Relaxed point defects in LiCd2Al5Te10 (I-4)

Each is one defect in a periodic cell, named by the atoms that it adds and removes. Nearby atoms may have rearranged, and its site needn't be the most stable one. Unless it was free, the lattice is the bulk crystal's, which may come from another functional.

Cd in place of one Te atom (Al20Cd9Li4Te39, charge -2), relaxed in r2SCAN+rVV10:
72
Lattice="0 0 11.8003 13.9255 0 0 0 13.9255 0" pbc="T T T"
Al 4.127 1.43 0.012
Cd 8.271 2.908 0.001
Cd 3.081 5.323 0.11
Al 6.996 6.689 0.089
Cd 5.574 10.894 0.095
Al 9.774 12.491 0.091
Te 0.489 4.79 1.402
Te 13.389 9.152 1.493
Te 2.161 0.701 1.552
Te 6.076 2.184 1.613
Te 10.522 3.458 1.62
Te 9.014 7.713 1.554
Te 7.781 11.805 1.647
Te 11.766 13.253 1.571
Cd 5.013 6.257 1.651
Te 3.345 10.371 1.7
Al 6.919 0.031 2.896
Al 1.368 2.794 2.869
Al 9.717 5.613 2.908
Li 0.064 6.956 2.948
Al 12.53 11.189 2.951
Al 4.275 8.208 3.102
Te 9.075 0.847 4.181
Te 3.441 3.791 4.179
Te 13.203 1.948 4.251
Te 7.613 4.887 4.266
Te 10.431 10.287 4.254
Te 0.744 11.972 4.285
Te 4.808 13.144 4.252
Te 11.785 6.371 4.412
Te 6.296 9.266 4.418
Te 2.077 7.683 4.578
Cd 4.04 1.5 5.73
Al 8.363 2.854 5.716
Cd 9.781 12.561 5.807
Li 6.926 7.047 5.882
Al 5.55 11.207 5.889
Al 13.918 13.922 5.865
Cd 12.589 4.109 5.95
Al 2.764 5.593 6.003
Al 11.103 8.407 5.981
Cd 1.32 9.897 6.134
Te 6.348 2.166 7.28
Te 10.282 3.449 7.43
Te 9.111 7.665 7.448
Te 1.928 0.728 7.477
Te 4.793 6.276 7.46
Te 7.594 11.82 7.473
Te 11.977 13.173 7.486
Te 0.825 4.817 7.591
Te 13.012 9.108 7.636
Te 3.672 10.467 7.591
Al 11.179 1.39 8.8
Al 5.571 4.204 8.821
Li 6.928 0.071 8.881
Al 0.002 6.966 8.898
Al 8.358 9.686 8.904
Al 2.74 12.543 8.87
Te 3.462 3.167 9.981
Te 7.804 4.961 9.978
Te 11.741 6.105 10.099
Te 13.212 2.161 10.202
Te 2.123 7.674 10.219
Te 6.309 8.773 10.232
Te 10.464 10.623 10.187
Te 9.139 0.609 10.313
Te 0.703 11.742 10.258
Te 4.814 13.242 10.373
Al 12.392 4.121 11.703
Cd 11.172 8.333 11.726
Al 1.536 9.737 11.719
Li 0.002 0 11.786

Cd in place of one Te atom (Al20Cd9Li4Te39, charge -4), loosely relaxed in r2SCAN+rVV10:
72
Lattice="0 0 11.8003 13.9255 0 0 0 13.9255 0" pbc="T T T"
Li 0.023 0.011 0.022
Al 4.104 1.509 0.017
Cd 10.996 8.325 0.048
Cd 5.498 10.963 0.007
Al 9.771 12.472 0.083
Cd 3.555 5.982 0.286
Al 6.246 6.789 0.365
Te 0.691 4.845 1.339
Te 8.786 7.629 1.546
Te 13.359 9.153 1.459
Te 2.182 0.699 1.586
Te 6.151 2.088 1.606
Te 10.565 3.493 1.608
Te 3.306 10.374 1.617
Te 7.777 11.732 1.607
Te 11.76 13.253 1.57
Al 4.558 7.829 2.256
Cd 5.393 5.186 2.377
Al 1.351 2.812 2.852
Al 9.689 5.637 2.878
Al 12.534 11.179 2.938
Al 6.957 13.865 2.902
Li 0.098 6.951 2.955
Te 9.086 0.852 4.199
Te 6.219 9.161 4.243
Te 10.408 10.286 4.199
Te 4.832 13.081 4.231
Te 13.179 1.971 4.259
Te 3.366 3.655 4.339
Te 2.286 7.623 4.338
Te 0.728 11.962 4.303
Te 7.729 4.848 4.445
Te 11.772 6.368 4.381
Cd 4.101 1.36 5.799
Al 8.402 2.784 5.844
Al 5.574 11.055 5.779
Cd 9.808 12.548 5.779
Al 0.004 0.013 5.866
Li 6.898 7.125 5.873
Al 11.066 8.409 5.935
Cd 12.553 4.135 5.979
Al 2.728 5.672 5.974
Cd 1.391 9.689 5.969
Te 6.338 2.163 7.373
Te 4.775 6.27 7.443
Te 7.593 11.833 7.378
Te 1.92 0.772 7.504
Te 10.292 3.462 7.549
Te 9.111 7.684 7.45
Te 13.005 9.14 7.525
Te 3.643 10.493 7.518
Te 11.973 13.21 7.483
Te 0.796 4.881 7.59
Al 2.71 12.547 8.829
Li 6.959 0.026 8.884
Al 11.208 1.396 8.873
Al 5.541 4.242 8.888
Al 13.857 7.032 8.877
Al 8.353 9.749 8.867
Te 7.636 5.135 10.112
Te 2.048 7.798 10.131
Te 3.439 3.4 10.188
Te 11.731 6.147 10.157
Te 6.311 8.896 10.161
Te 10.489 10.615 10.179
Te 0.639 11.82 10.198
Te 13.242 2.172 10.264
Te 4.766 13.342 10.323
Te 9.142 0.632 10.353
Al 1.486 9.829 11.662
Cd 8.288 3.034 11.763
Al 12.495 4.191 11.75

Cd in place of one Te atom (Al20Cd9Li4Te39, charge +3, atomic moments summing to 0.4 μB), relaxed in r2SCAN+rVV10:
72
Lattice="0 0 11.8003 13.9255 0 0 0 13.9255 0" pbc="T T T"
Cd 2.882 5.419 0.024
Al 6.916 6.904 0.019
Cd 5.804 11.061 0.011
Al 4.175 1.372 0.087
Cd 8.287 2.855 0.114
Al 9.77 12.471 0.114
Te 0.575 4.707 1.505
Cd 0.737 11.793 1.493
Te 2.134 0.626 1.58
Te 3.456 10.359 1.572
Te 11.821 13.304 1.581
Te 6.09 2.096 1.704
Te 10.587 3.418 1.658
Te 5.018 6.147 1.666
Te 8.831 7.669 1.676
Te 7.87 11.737 1.749
Li 13.9 6.938 2.867
Al 1.339 2.674 3.039
Al 9.662 5.502 2.96
Al 4.282 8.261 3.023
Al 6.945 13.888 2.983
Al 12.406 11.495 3.339
Te 9.097 0.803 4.24
Te 3.466 3.599 4.248
Te 4.792 13.03 4.25
Te 13.117 1.906 4.33
Te 7.601 4.756 4.323
Te 10.402 10.214 4.273
Te 11.754 6.368 4.375
Te 2.128 7.548 4.376
Te 6.317 9.093 4.366
Te 0.729 11.984 4.554
Cd 4.132 1.351 5.821
Al 8.381 2.791 5.81
Al 5.539 11.08 5.832
Li 6.973 6.899 5.935
Cd 9.807 12.552 5.864
Cd 12.487 4.117 5.984
Al 2.793 5.482 5.963
Al 11.124 8.343 6.023
Al 13.915 0.131 6.071
Cd 1.435 9.664 6.105
Te 6.358 2.139 7.391
Te 7.571 11.738 7.404
Te 10.226 3.487 7.537
Te 0.82 4.769 7.529
Te 4.763 6.256 7.456
Te 9.153 7.588 7.513
Te 1.99 0.808 7.604
Te 13.078 9.09 7.612
Te 3.684 10.408 7.59
Te 11.972 13.167 7.589
Al 11.145 1.411 8.849
Al 13.899 6.9 8.797
Al 8.384 9.674 8.844
Al 2.79 12.548 8.808
Al 5.541 4.203 8.851
Li 6.986 13.92 8.868
Te 13.251 2.23 10.122
Te 11.817 6.034 10.136
Te 2.168 7.574 10.109
Te 3.471 3.24 10.182
Te 7.68 4.992 10.189
Te 6.241 8.85 10.166
Te 10.493 10.607 10.193
Te 0.692 11.68 10.213
Te 4.818 13.272 10.336
Te 9.133 0.59 10.376
Cd 10.577 8.112 11.406
Al 1.886 9.724 11.409
Li 0.008 0.215 11.669
Al 12.458 4.074 11.749

Cd in place of one Te atom (Al20Cd9Li4Te39, charge -3, atomic moments summing to 0.4 μB), loosely relaxed in r2SCAN+rVV10:
72
Lattice="0 0 11.8003 13.9255 0 0 0 13.9255 0" pbc="T T T"
Al 4.084 1.496 0.009
Cd 10.974 8.323 0.034
Cd 3.657 5.8 0.088
Al 9.771 12.494 0.076
Al 6.154 6.958 0.361
Te 0.748 4.834 1.338
Te 8.749 7.635 1.539
Te 13.341 9.129 1.471
Te 2.171 0.678 1.578
Te 6.116 2.132 1.593
Te 10.598 3.507 1.604
Te 3.357 10.332 1.643
Te 7.76 11.786 1.598
Te 11.759 13.253 1.566
Al 4.755 7.996 2.435
Cd 5.187 5.27 2.482
Al 1.338 2.783 2.859
Al 9.68 5.64 2.862
Al 12.527 11.176 2.93
Al 6.935 13.914 2.903
Li 0.125 6.937 2.953
Te 9.078 0.859 4.19
Te 10.408 10.284 4.204
Te 4.817 13.079 4.224
Te 13.159 1.96 4.259
Te 2.368 7.606 4.29
Te 6.365 9.189 4.317
Te 0.727 11.965 4.274
Te 3.349 3.602 4.373
Te 7.696 4.85 4.396
Te 11.767 6.377 4.361
Al 8.393 2.799 5.821
Al 5.554 11.084 5.801
Cd 9.798 12.551 5.771
Cd 4.101 1.319 5.852
Li 6.937 7.074 5.92
Al 11.086 8.409 5.939
Cd 1.402 9.686 5.897
Al 13.91 13.921 5.859
Cd 12.531 4.14 5.964
Al 2.743 5.655 5.965
Te 6.351 2.171 7.379
Te 4.775 6.268 7.445
Te 7.585 11.817 7.383
Te 1.896 0.729 7.512
Te 10.263 3.493 7.544
Te 9.147 7.662 7.476
Te 13.057 9.132 7.504
Te 3.629 10.456 7.504
Te 11.959 13.21 7.489
Te 0.791 4.894 7.562
Al 2.694 12.507 8.829
Li 6.963 0.024 8.882
Al 11.201 1.419 8.853
Al 5.528 4.235 8.886
Al 13.871 7.026 8.886
Al 8.367 9.731 8.867
Te 3.395 3.345 10.12
Te 6.265 8.934 10.123
Te 13.248 2.182 10.238
Te 7.524 5.187 10.247
Te 11.737 6.148 10.159
Te 2.073 7.753 10.17
Te 10.481 10.62 10.182
Te 0.659 11.763 10.237
Te 9.141 0.651 10.343
Te 4.753 13.345 10.299
Al 12.535 4.201 11.74
Al 1.497 9.772 11.706
Li 0.012 0.005 11.796
Cd 8.31 3.028 11.781
Cd 5.508 11.012 11.791

Cd in place of one Li atom (Al20Cd9Li3Te40, charge +1), relaxed in r2SCAN+rVV10:
72
Lattice="0 0 11.8003 13.9255 0 0 0 13.9255 0" pbc="T T T"
Al 6.962 6.963 0
Al 4.17 1.447 0.052
Cd 8.323 2.888 0.077
Cd 5.603 11.046 0.082
Al 9.758 12.481 0.054
Te 0.617 4.782 1.478
Te 13.31 9.142 1.479
Te 2.23 0.658 1.646
Te 10.609 3.459 1.639
Te 5.028 6.224 1.628
Te 8.896 7.699 1.628
Te 3.32 10.462 1.64
Te 11.699 13.269 1.642
Te 6.117 2.133 1.663
Te 7.816 11.787 1.668
Al 9.679 5.552 2.946
Li 0.004 6.962 2.946
Al 4.249 8.371 2.949
Al 6.967 0 2.958
Al 1.388 2.75 2.997
Al 12.54 11.178 2.995
Te 9.104 0.841 4.248
Te 4.829 13.092 4.248
Te 13.17 1.939 4.281
Te 3.496 3.653 4.264
Te 7.621 4.792 4.324
Te 6.309 9.141 4.32
Te 10.434 10.282 4.268
Te 0.757 11.993 4.282
Te 11.748 6.363 4.404
Te 2.178 7.567 4.409
Cd 4.115 1.383 5.829
Al 8.392 2.824 5.814
Al 5.533 11.104 5.813
Cd 9.808 12.548 5.832
Al 0 0.003 5.899
Li 6.964 6.967 5.898
Cd 12.544 4.121 5.969
Al 2.824 5.535 5.987
Al 11.103 8.394 5.985
Cd 1.379 9.812 5.97
Te 6.361 2.176 7.394
Te 7.566 11.748 7.392
Te 1.937 0.752 7.518
Te 10.277 3.495 7.532
Te 4.793 6.306 7.476
Te 9.136 7.62 7.477
Te 3.65 10.43 7.533
Te 11.991 13.17 7.519
Te 0.838 4.828 7.553
Te 13.087 9.101 7.551
Al 11.181 1.39 8.802
Al 0.001 6.966 8.843
Al 2.752 12.536 8.806
Li 6.971 0.001 8.854
Al 5.555 4.247 8.852
Al 8.373 9.678 8.854
Te 11.787 6.123 10.134
Te 2.139 7.815 10.132
Te 13.271 2.239 10.152
Te 3.462 3.322 10.16
Te 7.702 5.032 10.169
Te 6.227 8.9 10.175
Te 10.466 10.612 10.157
Te 0.658 11.7 10.157
Te 9.149 0.624 10.323
Te 4.787 13.309 10.319
Al 12.477 4.175 11.743
Cd 2.88 5.604 11.722
Cd 11.04 8.331 11.725
Al 1.448 9.758 11.745
Cd 0 0.009 11.798

Al in place of one Te atom (Al21Cd8Li4Te39, charge +1), relaxed in r2SCAN+rVV10:
72
Lattice="0 0 11.8003 13.9255 0 0 0 13.9255 0" pbc="T T T"
Cd 8.338 2.843 0.014
Al 4.17 1.361 0.105
Al 7.026 6.654 0.064
Cd 5.587 10.916 0.115
Al 9.776 12.508 0.075
Te 2.144 0.665 1.538
Te 0.528 4.791 1.482
Te 8.946 7.775 1.55
Te 13.32 9.155 1.498
Te 6.129 2.172 1.64
Te 10.558 3.504 1.645
Te 7.79 11.807 1.638
Te 11.743 13.289 1.568
Te 3.408 10.142 1.711
Al 5.726 6.084 2.279
Al 6.938 0.003 2.925
Al 1.426 2.727 2.913
Al 9.759 5.686 2.864
Li 0.018 7.001 2.959
Al 12.505 11.232 2.955
Al 4.302 8.077 3.202
Te 9.082 0.864 4.181
Te 3.501 3.755 4.19
Te 7.583 5.057 4.242
Te 4.791 13.098 4.198
Te 13.22 1.964 4.253
Te 10.408 10.307 4.251
Te 0.749 11.999 4.254
Te 11.765 6.398 4.431
Te 6.341 9.222 4.379
Te 2.091 7.595 4.558
Cd 4.034 1.4 5.728
Al 8.272 2.822 5.688
Al 5.534 11.181 5.849
Cd 9.774 12.563 5.836
Al 0.004 0.007 5.874
Cd 12.551 4.106 5.941
Al 2.77 5.532 6.027
Li 6.941 7.143 6.009
Al 11.089 8.452 5.985
Cd 1.355 9.92 6.046
Te 6.301 2.173 7.293
Te 10.196 3.515 7.373
Te 1.936 0.747 7.508
Te 4.774 6.299 7.479
Te 9.159 7.63 7.503
Te 7.561 11.746 7.452
Te 11.971 13.218 7.484
Te 0.807 4.791 7.601
Te 13.05 9.156 7.581
Te 3.669 10.462 7.558
Li 6.93 0.028 8.843
Al 11.133 1.444 8.757
Al 5.638 4.257 8.804
Al 13.895 6.994 8.8
Al 8.33 9.635 8.928
Al 2.742 12.535 8.87
Te 7.845 4.955 10.039
Te 3.603 3.211 10.116
Te 11.771 6.146 10.115
Te 2.139 7.822 10.092
Te 10.435 10.652 10.139
Te 13.18 2.198 10.175
Te 9.123 0.605 10.276
Te 6.242 8.72 10.286
Te 0.708 11.734 10.269
Te 4.823 13.239 10.372
Cd 2.352 5.345 11.273
Al 12.405 4.147 11.688
Cd 11.124 8.402 11.665
Li 13.88 0.013 11.751
Al 1.476 9.76 11.781

Al in place of one Te atom (Al21Cd8Li4Te39, charge +3), relaxed in r2SCAN+rVV10:
72
Lattice="0 0 11.8003 13.9255 0 0 0 13.9255 0" pbc="T T T"
Cd 11.062 8.342 0.005
Cd 5.548 11.065 0.046
Li 0.068 13.871 0.032
Al 4.094 1.464 0.08
Al 7.021 6.912 0.06
Al 9.715 12.547 0.084
Te 0.596 4.914 1.454
Te 13.277 9.368 1.471
Te 2.144 0.685 1.609
Te 9.129 7.131 1.632
Te 3.312 10.501 1.649
Te 11.678 13.541 1.589
Te 6.054 2.192 1.724
Te 5.051 6.228 1.658
Te 7.784 11.802 1.651
Al 10.86 2.133 2.869
Al 1.405 2.803 2.856
Li 13.886 7.154 2.901
Al 4.266 8.408 2.93
Al 6.905 13.92 2.89
Al 9.887 4.902 2.987
Al 12.463 11.358 3.036
Te 3.424 3.695 4.249
Te 10.372 10.25 4.156
Te 0.735 12.086 4.246
Te 7.663 4.702 4.314
Te 11.778 6.276 4.338
Te 6.357 9.154 4.267
Te 4.839 13.106 4.258
Te 9.024 0.787 4.408
Te 13.193 2.11 4.382
Te 2.167 7.627 4.367
Cd 4.056 1.41 5.78
Li 7.031 6.991 5.849
Al 5.557 11.089 5.793
Al 8.308 2.854 5.948
Al 11.09 8.36 5.889
Cd 1.422 9.885 5.927
Cd 9.858 12.351 5.914
Al 13.895 13.908 5.935
Al 2.83 5.618 5.952
Cd 12.572 4.306 6.147
Te 6.27 2.16 7.437
Te 4.825 6.363 7.414
Te 13.064 9.183 7.42
Te 7.56 11.742 7.42
Te 1.904 0.82 7.492
Te 9.171 7.649 7.476
Te 3.664 10.48 7.52
Te 11.964 13.198 7.547
Te 10.257 3.55 7.565
Te 0.916 4.913 7.619
Al 11.185 1.459 8.783
Al 5.5 4.3 8.813
Al 0.051 7.123 8.762
Al 2.7 12.571 8.801
Al 8.414 9.696 8.894
Li 6.917 13.902 8.863
Te 11.811 6.222 10.018
Te 7.698 5.064 10.093
Te 2.152 7.909 10.132
Te 13.256 2.048 10.249
Te 3.449 3.369 10.182
Te 10.491 10.637 10.245
Te 0.631 11.79 10.161
Te 9.144 0.624 10.275
Te 6.31 8.879 10.252
Te 4.743 13.352 10.326
Al 13.076 4.351 11.208
Cd 7.845 2.734 11.523
Cd 2.955 5.712 11.682
Al 1.445 9.88 11.707

Al in place of one Te atom (Al21Cd8Li4Te39, charge +5), loosely relaxed in r2SCAN+rVV10:
72
Lattice="0 0 11.8003 13.9255 0 0 0 13.9255 0" pbc="T T T"
Al 4.079 1.437 0.036
Cd 5.527 11.065 0.01
Te 0.586 4.841 1.442
Te 13.36 9.171 1.422
Te 11.847 13.111 1.423
Te 8.869 7.854 1.497
Te 2.174 0.587 1.591
Te 5.005 6.222 1.644
Te 3.312 10.504 1.633
Te 6.021 2.164 1.705
Te 7.784 11.717 1.66
Al 1.46 2.734 2.76
Al 6.824 13.847 2.772
Li 0.01 7.042 2.888
Al 4.236 8.408 2.92
Al 12.618 11.067 3.071
Al 11.267 0.802 3.311
Al 9.404 6.182 3.347
Te 3.391 3.667 4.236
Te 7.516 4.767 4.216
Te 10.422 10.272 4.221
Te 4.83 13.094 4.249
Te 6.322 9.15 4.274
Te 0.805 12.021 4.257
Te 8.936 0.779 4.392
Te 13.252 2.055 4.423
Te 11.754 6.431 4.377
Te 2.148 7.618 4.366
Cd 4.077 1.402 5.761
Al 5.533 11.081 5.792
Al 8.372 3.003 5.908
Al 2.797 5.604 5.927
Li 6.903 7.017 5.905
Al 11.135 8.469 6.029
Cd 1.444 9.835 5.978
Cd 9.818 12.338 5.983
Al 0.057 13.812 5.997
Cd 12.459 4.343 6.131
Te 6.325 2.223 7.349
Te 4.745 6.367 7.437
Te 7.519 11.749 7.423
Te 1.962 0.795 7.514
Te 0.845 4.9 7.546
Te 9.147 7.637 7.454
Te 13.101 9.247 7.538
Te 3.681 10.45 7.533
Te 11.965 13.195 7.537
Te 10.238 3.591 7.603
Li 6.982 0.053 8.811
Al 11.186 1.452 8.775
Al 5.51 4.319 8.8
Al 0.038 7.101 8.77
Al 2.754 12.543 8.814
Al 8.344 9.672 8.861
Te 11.775 6.202 10.021
Te 3.453 3.346 10.141
Te 7.689 5.126 10.124
Te 2.165 7.856 10.102
Te 6.175 8.913 10.133
Te 10.461 10.644 10.125
Te 13.289 2.066 10.164
Te 0.667 11.77 10.159
Te 9.174 0.666 10.328
Te 4.816 13.364 10.288
Al 13.061 4.334 11.192
Cd 7.772 2.766 11.498
Li 0.193 0.003 11.706
Cd 2.931 5.664 11.658
Cd 11.13 8.393 11.7
Al 1.497 9.839 11.668
Al 6.861 7.004 11.79
Al 9.61 12.457 11.793

Al in place of one Te atom (Al21Cd8Li4Te39, charge -3), loosely relaxed in r2SCAN+rVV10:
72
Lattice="0 0 11.8003 13.9255 0 0 0 13.9255 0" pbc="T T T"
Al 4.112 1.52 0.021
Cd 5.525 11.001 0.033
Al 9.766 12.483 0.07
Cd 3.508 5.898 0.252
Al 6.448 6.792 0.327
Te 0.676 4.824 1.353
Te 8.842 7.671 1.546
Te 13.355 9.134 1.465
Te 2.18 0.69 1.564
Te 6.121 2.155 1.627
Te 10.565 3.489 1.605
Te 3.355 10.288 1.645
Te 7.782 11.768 1.62
Te 11.762 13.241 1.553
Al 5.281 5.48 2.165
Al 4.526 7.89 2.512
Al 1.376 2.795 2.862
Al 9.655 5.615 2.877
Al 12.536 11.178 2.935
Al 6.942 13.914 2.892
Li 0.062 6.924 2.954
Te 9.077 0.839 4.215
Te 10.433 10.279 4.233
Te 4.823 13.101 4.227
Te 13.197 1.963 4.257
Te 3.431 3.663 4.281
Te 7.634 4.812 4.341
Te 2.256 7.609 4.346
Te 6.27 9.167 4.253
Te 0.74 11.974 4.278
Te 11.737 6.358 4.382
Cd 4.082 1.387 5.807
Al 8.393 2.813 5.811
Li 6.927 7.069 5.841
Al 5.543 11.076 5.767
Cd 9.789 12.538 5.804
Al 0 0.006 5.871
Al 2.769 5.624 5.949
Cd 1.396 9.737 5.945
Cd 12.549 4.126 5.965
Al 11.092 8.397 5.963
Te 6.347 2.17 7.365
Te 4.795 6.277 7.422
Te 7.566 11.76 7.387
Te 1.919 0.742 7.517
Te 10.283 3.475 7.532
Te 9.118 7.649 7.453
Te 13.066 9.098 7.54
Te 3.649 10.463 7.516
Te 11.971 13.201 7.49
Te 0.826 4.844 7.554
Li 6.955 0.005 8.848
Al 2.725 12.524 8.839
Al 11.197 1.404 8.854
Al 5.546 4.245 8.868
Al 13.921 6.977 8.878
Al 8.331 9.681 8.889
Te 7.639 5.137 10.137
Te 11.771 6.134 10.14
Te 13.238 2.168 10.242
Te 3.444 3.4 10.16
Te 2.118 7.755 10.155
Te 6.255 8.865 10.209
Te 10.457 10.611 10.161
Te 0.675 11.767 10.229
Te 9.127 0.631 10.33
Te 4.776 13.342 10.328
Al 12.495 4.171 11.743
Al 1.503 9.771 11.689
Li 0.021 0.001 11.798
Cd 8.28 3.004 11.781
Cd 11.034 8.328 11.786

Al in place of one Te atom (Al21Cd8Li4Te39, charge +2, atomic moments summing to 0.4 μB), relaxed in r2SCAN+rVV10:
72
Lattice="0 0 11.8003 13.9255 0 0 0 13.9255 0" pbc="T T T"
Cd 8.361 2.79 0.043
Al 7.071 6.793 0.042
Al 4.157 1.371 0.105
Cd 5.604 10.986 0.098
Al 9.78 12.515 0.077
Te 0.525 4.796 1.487
Te 13.302 9.154 1.493
Te 2.149 0.659 1.552
Te 6.121 2.187 1.643
Te 8.942 7.78 1.605
Te 7.793 11.825 1.646
Te 11.743 13.297 1.571
Te 10.577 3.486 1.651
Te 3.394 10.18 1.654
Al 5.799 5.978 2.423
Al 6.931 0.014 2.94
Al 1.439 2.736 2.908
Al 9.795 5.661 2.873
Li 0.017 7.006 2.951
Al 12.5 11.238 2.952
Al 4.273 8.2 3.155
Te 9.086 0.867 4.183
Te 3.536 3.767 4.184
Te 0.751 11.999 4.236
Te 4.784 13.078 4.189
Te 13.238 1.97 4.256
Te 7.64 5.047 4.299
Te 6.364 9.182 4.33
Te 10.408 10.304 4.25
Te 11.78 6.394 4.44
Te 2.126 7.573 4.518
Cd 4.039 1.385 5.727
Al 8.288 2.78 5.74
Al 5.513 11.151 5.83
Cd 9.789 12.564 5.827
Al 0.003 0.002 5.869
Cd 12.535 4.093 5.958
Al 2.785 5.524 6.03
Li 6.942 7.143 6.036
Al 11.083 8.448 5.986
Cd 1.351 9.916 6.019
Te 6.291 2.17 7.312
Te 10.182 3.529 7.424
Te 7.554 11.719 7.411
Te 1.934 0.747 7.497
Te 4.774 6.308 7.49
Te 9.16 7.615 7.516
Te 3.662 10.437 7.547
Te 11.971 13.217 7.483
Te 0.809 4.793 7.589
Te 13.056 9.153 7.563
Li 6.926 0.001 8.818
Al 11.143 1.44 8.767
Al 5.598 4.252 8.813
Al 13.889 6.991 8.793
Al 8.334 9.638 8.91
Al 2.737 12.53 8.851
Te 3.565 3.204 10.111
Te 7.773 4.95 10.133
Te 11.762 6.135 10.11
Te 2.135 7.823 10.078
Te 10.423 10.651 10.141
Te 13.192 2.194 10.175
Te 9.116 0.591 10.259
Te 6.206 8.762 10.273
Te 0.697 11.745 10.252
Te 4.813 13.262 10.351
Cd 2.326 5.347 11.263
Cd 11.12 8.397 11.643
Al 12.415 4.143 11.685
Al 1.43 9.754 11.744
Li 13.886 0.016 11.758

Al in place of one Te atom (Al21Cd8Li4Te39, charge +4, atomic moments summing to 0.4 μB), relaxed in r2SCAN+rVV10:
72
Lattice="0 0 11.8003 13.9255 0 0 0 13.9255 0" pbc="T T T"
Al 4.079 1.448 0.033
Cd 5.532 11.074 0.026
Al 9.639 12.467 0.008
Te 0.611 4.844 1.442
Te 13.36 9.15 1.444
Te 11.844 13.147 1.359
Te 8.877 7.849 1.498
Te 2.18 0.614 1.592
Te 5.006 6.236 1.64
Te 3.3 10.504 1.628
Te 6.018 2.174 1.688
Te 7.774 11.75 1.653
Al 1.467 2.742 2.811
Al 6.835 13.878 2.817
Li 0.01 7.02 2.899
Al 4.226 8.415 2.921
Al 12.561 11.134 2.986
Al 9.401 6.177 3.359
Al 11.472 0.17 3.795
Te 3.437 3.682 4.244
Te 7.502 4.785 4.241
Te 10.405 10.287 4.213
Te 0.757 12.051 4.23
Te 4.797 13.091 4.234
Te 8.919 0.844 4.32
Te 6.309 9.158 4.275
Te 13.264 2.098 4.385
Te 11.75 6.437 4.392
Te 2.146 7.62 4.377
Cd 4.079 1.398 5.774
Al 5.529 11.102 5.789
Al 8.368 2.959 5.88
Al 2.807 5.602 5.939
Li 6.896 7.029 5.909
Cd 1.425 9.879 5.94
Cd 9.801 12.445 5.904
Al 0.031 13.905 5.943
Al 11.13 8.494 6.015
Cd 12.474 4.295 6.098
Te 6.326 2.225 7.359
Te 9.145 7.649 7.442
Te 7.538 11.75 7.395
Te 1.96 0.776 7.512
Te 0.837 4.91 7.542
Te 4.749 6.376 7.453
Te 13.103 9.26 7.525
Te 3.668 10.446 7.517
Te 11.969 13.214 7.525
Te 10.235 3.584 7.577
Li 6.962 0.031 8.8
Al 11.179 1.457 8.77
Al 5.515 4.316 8.802
Al 0.033 7.111 8.757
Al 8.34 9.681 8.848
Al 2.748 12.536 8.809
Te 11.782 6.198 10.019
Te 3.451 3.359 10.139
Te 7.691 5.117 10.134
Te 2.159 7.869 10.095
Te 6.176 8.924 10.136
Te 10.446 10.642 10.121
Te 13.283 2.067 10.166
Te 0.664 11.773 10.16
Te 9.159 0.641 10.292
Te 4.802 13.359 10.29
Al 13.069 4.33 11.204
Cd 7.799 2.739 11.497
Li 0.195 0.002 11.717
Cd 2.932 5.678 11.654
Cd 11.144 8.399 11.694
Al 1.471 9.836 11.673
Al 6.87 7.01 11.788

Al in place of one Te atom (Al21Cd8Li4Te39, charge -2, atomic moments summing to 0.3 μB), relaxed in r2SCAN+rVV10:
72
Lattice="0 0 11.8003 13.9255 0 0 0 13.9255 0" pbc="T T T"
Al 4.12 1.459 0.017
Cd 8.285 2.927 0.013
Al 6.839 6.772 0.147
Cd 5.56 10.956 0.075
Al 9.772 12.49 0.081
Cd 3.208 5.505 0.182
Te 0.574 4.795 1.403
Te 13.363 9.141 1.482
Te 2.168 0.692 1.557
Te 6.086 2.17 1.617
Te 10.553 3.475 1.621
Te 8.944 7.718 1.557
Te 7.782 11.803 1.641
Te 11.76 13.254 1.568
Te 3.345 10.358 1.684
Al 5.119 6.021 1.821
Al 6.924 0.026 2.905
Al 1.383 2.78 2.889
Al 9.665 5.609 2.893
Al 4.348 8.146 2.924
Al 12.531 11.19 2.946
Li 0.035 6.94 2.951
Te 9.068 0.864 4.2
Te 3.462 3.731 4.215
Te 7.562 4.85 4.24
Te 4.804 13.13 4.243
Te 13.202 1.956 4.264
Te 10.441 10.287 4.263
Te 0.743 11.982 4.281
Te 11.738 6.359 4.402
Te 6.301 9.221 4.357
Te 2.147 7.639 4.466
Al 8.36 2.871 5.747
Cd 4.048 1.454 5.773
Al 5.538 11.157 5.835
Cd 9.78 12.57 5.799
Al 13.92 0.002 5.879
Li 6.934 7.03 5.86
Cd 12.562 4.117 5.965
Al 2.783 5.59 5.977
Al 11.104 8.398 5.985
Cd 1.362 9.838 6.038
Te 6.34 2.186 7.322
Te 7.574 11.788 7.426
Te 1.925 0.728 7.51
Te 10.269 3.476 7.479
Te 4.794 6.286 7.452
Te 9.114 7.651 7.456
Te 11.968 13.19 7.49
Te 0.835 4.821 7.565
Te 13.059 9.095 7.595
Te 3.665 10.454 7.559
Al 11.182 1.407 8.82
Al 5.549 4.228 8.849
Li 6.94 0.048 8.852
Al 0.022 6.961 8.889
Al 8.344 9.681 8.891
Al 2.732 12.523 8.86
Te 3.433 3.278 10.072
Te 7.732 5.031 10.068
Te 11.77 6.115 10.113
Te 13.225 2.165 10.22
Te 2.137 7.689 10.219
Te 6.269 8.82 10.22
Te 10.458 10.62 10.168
Te 9.131 0.618 10.318
Te 0.695 11.735 10.253
Te 4.8 13.285 10.345
Al 12.445 4.142 11.719
Cd 11.111 8.333 11.731
Al 1.518 9.736 11.717
Li 0.006 13.92 11.791
